Relaxed point defects in CaTe (Fm-3m)

Each is one defect in a periodic cell, named by the atoms that it adds and removes. Nearby atoms may have rearranged, and its site needn't be the most stable one. Unless it was free, the lattice is the bulk crystal's, which may come from another functional.

One interstitial H atom (Ca27HTe27, charge +1), loosely relaxed in r2SCAN:
55
Lattice="9.5727 0 -9.5727 0 9.5727 -9.5727 9.5727 9.5727 0" pbc="T T T"
Ca 9.579 9.577 -19.139
Ca 9.567 6.393 -15.954
Ca 6.391 9.567 -15.954
Te 12.674 12.696 -16.041
Te 15.928 15.927 -15.96
Te 9.603 9.606 -15.946
H 13.713 13.541 -14.968
Ca 9.569 3.192 -12.753
Ca 6.383 6.387 -12.764
Te 9.57 6.376 -12.767
Ca 3.191 9.566 -12.753
Te 6.376 9.573 -12.769
Ca 9.568 9.568 -12.754
Te 12.768 9.58 -12.761
Te 9.57 12.769 -12.754
Te 15.92 12.763 -12.797
Te 12.759 15.925 -12.791
Ca 12.727 12.737 -12.619
Ca 6.393 3.193 -9.576
Ca 3.192 6.394 -9.578
Te 6.378 6.378 -9.577
Ca 9.57 6.393 -9.576
Te 12.771 6.389 -9.576
Ca 6.392 9.569 -9.577
Te 9.579 9.579 -9.567
Ca 12.768 9.578 -9.568
Te 15.96 9.581 -9.568
Te 6.391 12.769 -9.575
Ca 9.578 12.769 -9.566
Te 9.58 15.961 -9.567
Te 9.619 3.199 -9.528
Te 3.199 9.611 -9.539
Te 12.769 12.769 -9.537
Te 6.341 3.19 -6.384
Te 3.188 6.346 -6.384
Ca 6.379 6.384 -6.385
Te 9.573 6.387 -6.375
Ca 12.737 6.506 -6.411
Ca 3.219 9.431 -6.351
Te 6.382 9.581 -6.377
Ca 9.576 9.577 -6.377
Te 12.769 9.6 -6.376
Ca 6.517 12.74 -6.417
Te 9.604 12.769 -6.376
Ca 12.761 12.762 -6.383
Ca 9.416 3.224 -6.338
Te 3.188 3.19 -3.231
Ca 6.38 3.191 -3.193
Ca 3.19 6.384 -3.195
Te 6.378 6.379 -3.196
Ca 9.565 6.393 -3.18
Ca 6.391 9.564 -3.182
Te 9.577 9.581 -3.185
Ca 3.236 3.229 -0.158
Ca 6.393 6.393 -0.009

One interstitial H atom (Ca64HTe64, charge -1), relaxed in r2SCAN:
129
Lattice="-12.7636 0 12.7636 0 12.7636 12.7636 -12.7636 12.7636 0" pbc="T T T"
Ca -3.19 0.001 3.193
Ca -6.381 3.194 3.193
Te -3.209 3.188 3.213
Ca -9.566 6.39 3.218
Te -6.376 6.385 3.197
Ca -12.761 9.575 3.195
Te -9.571 9.58 3.198
Ca -6.382 9.573 3.19
Te -12.766 12.746 3.213
Ca -12.769 15.951 3.245
Ca -6.38 0.001 6.383
Te -6.361 3.188 6.365
Ca -3.19 3.194 6.384
Te -9.58 6.372 6.427
Ca -6.399 6.378 6.403
Te -3.193 6.385 6.379
Ca -15.951 9.572 6.385
Te -12.764 9.59 6.37
Ca -9.575 9.554 6.404
Te -6.379 9.575 6.383
Ca -3.187 9.573 6.385
Te -15.951 12.765 6.387
Ca -12.76 12.763 6.384
Te -9.57 12.76 6.378
Ca -6.381 12.766 6.384
Te -12.759 15.959 6.409
Te -9.427 3.051 9.43
Te -12.9 6.524 9.436
Te -6.421 6.372 9.584
Ca -3.213 6.39 9.57
Te -9.58 9.535 9.584
Ca -19.141 9.576 9.575
Te -15.967 9.591 9.572
Ca -12.763 9.621 9.574
Ca -6.4 9.554 9.579
Te -3.194 9.58 9.574
Te -19.124 12.748 9.571
Ca -9.566 12.741 9.568
Ca -15.953 12.764 9.577
Te -12.759 12.789 9.578
Te -6.375 12.76 9.572
Te -9.561 15.949 9.564
Ca -19.094 15.952 9.568
Te -15.929 15.96 9.578
Ca -12.748 15.969 9.589
Ca -9.58 19.138 9.583
Te -12.769 19.158 9.567
Ca -12.563 3.388 9.776
Ca -9.764 6.186 9.775
H -11.169 4.763 11.174
Ca -9.769 3.392 12.57
Ca -12.561 6.184 12.573
Ca -19.118 6.39 12.77
Te -15.909 6.371 12.757
Te -12.753 9.534 12.757
Ca -22.329 9.602 12.77
Te -19.139 9.58 12.765
Ca -15.932 9.553 12.761
Ca -9.57 9.623 12.767
Te -6.365 9.592 12.769
Ca -3.192 9.575 12.764
Ca -12.768 12.74 12.771
Te -3.21 12.746 12.77
Te -22.348 12.81 12.753
Ca -19.166 12.786 12.76
Te -15.959 12.76 12.767
Te -9.575 12.789 12.761
Ca -6.382 12.764 12.762
Te -12.773 15.948 12.776
Te -19.185 15.967 12.753
Ca -15.98 15.951 12.771
Ca -9.585 15.968 12.752
Te -6.406 15.96 12.761
Ca -3.241 15.95 12.772
Te -15.931 19.145 12.763
Ca -12.752 19.136 12.756
Ca -19.097 19.151 12.768
Te -9.564 19.156 12.772
Te -12.759 22.316 12.763
Ca -12.77 25.481 12.772
Te -12.909 3.049 12.913
Te -9.426 6.53 12.91
Ca -15.933 6.377 15.937
Te -12.752 6.372 15.915
Ca -12.757 9.553 15.935
Ca -22.341 12.786 15.935
Te -22.348 15.967 15.915
Ca -19.167 15.961 15.933
Te -9.576 15.96 15.932
Te -12.76 19.145 15.938
Te -15.953 9.573 15.958
Te -9.568 9.592 15.971
Ca -6.381 9.573 15.955
Te -19.145 12.766 15.956
Ca -15.953 12.766 15.956
Te -12.765 12.76 15.962
Ca -9.574 12.765 15.955
Te -6.383 12.766 15.954
Te -15.96 15.955 15.962
Ca -12.769 15.951 15.985
Te -19.127 19.15 15.973
Ca -15.954 19.144 15.958
Ca -22.332 19.151 16.003
Te -15.952 22.336 15.958
Ca -12.766 6.39 19.123
Te -12.762 9.58 19.142
Ca -9.572 9.576 19.144
Te -9.567 12.748 19.127
Te -15.952 12.765 19.15
Ca -22.329 15.951 19.12
Te -19.138 15.955 19.14
Ca -9.566 15.951 19.097
Ca -19.141 19.145 19.146
Te -15.966 19.149 19.133
Ca -12.764 19.149 19.105
Te -19.143 22.336 19.147
Ca -12.757 12.786 19.169
Ca -15.93 15.96 19.17
Te -12.75 15.966 19.19
Te -22.336 19.146 19.169
Ca -12.767 9.602 22.333
Ca -15.932 12.786 22.345
Ca -19.116 15.951 22.331
Te -19.161 19.145 22.34
Ca -15.995 19.149 22.336
Te -22.337 22.319 22.34
Ca -22.328 25.483 22.331
Te -12.75 12.809 22.352
Te -15.91 15.966 22.351
